Trigonal Al4SnSe8 from first principles

Al4SnSe8 was modelled from In4SnSe8 (R3m; itself a constructed crystal) by replacing In by Al.

VASP relaxed the cell in r2SCAN, with PBE PAW potentials (Al, Se, Sn_d), a 450 eV cutoff, Gaussian smearing of 0.1 eV. That geometry also served for the hybrid HSE06 (VASP). A copy was also relaxed with PBEsol (GPAW) and the machine-learned potential PET-MAD-S 1.6.

Computing times, on virtual CPUs of a shared Intel Xeon server
Method | k-points | One run
r2SCAN (VASP) | 5×5×5 | not given
r2SCAN (GPAW) | 5×5×5 | 13 min on 8 CPUs
PBEsol (GPAW) | 5×5×5 | 3.2 min on 2 CPUs
r2SCAN-L (VASP) | 5×5×5 | not given
HSE06 (VASP) | 3×3×3 | not given
PET-MAD-S 1.6 | n/a | under 1 s on 1 CPU
One run is the wall time to compute the 13-atom cell from scratch, at fixed geometry with those k-points, plus any analysis of its bands, orbitals and charges, which differs between methods.

The crystal is trigonal, R3m (No. 160, hexagonal axes), with a = 7.472 Å, c = 18.537 Å. Its sites are Se 3a (0, 0, 0.6170), 3a (0, 0, 0.1305), 9b (0.3192, 0.1596, 0.2803), 9b (0.5013, 0.0025, 0.1250); Al 3a (0, 0, 0.9992), 9b (0.1836, 0.3672, 0.2008); Sn 3a (0, 0, 0.3796). Sn has 6 Se at 2.62 to 2.77 Å.

At 0 K, PET-MAD-S 1.6 finds no imaginary vibration at the zone centre.

Method | Band gap (eV) | Formation energy (eV/atom) | Volume per atom (Å³) | Bulk modulus (GPa)
r2SCAN | 0.28 | −0.827 | 22.98 | n/a
HSE06 | 0.66 | n/a | n/a | n/a
PBEsol | 0.00 | −0.705 | 22.61 | n/a
PET-MAD-S 1.6 | n/a | −0.835 | 22.99 | 58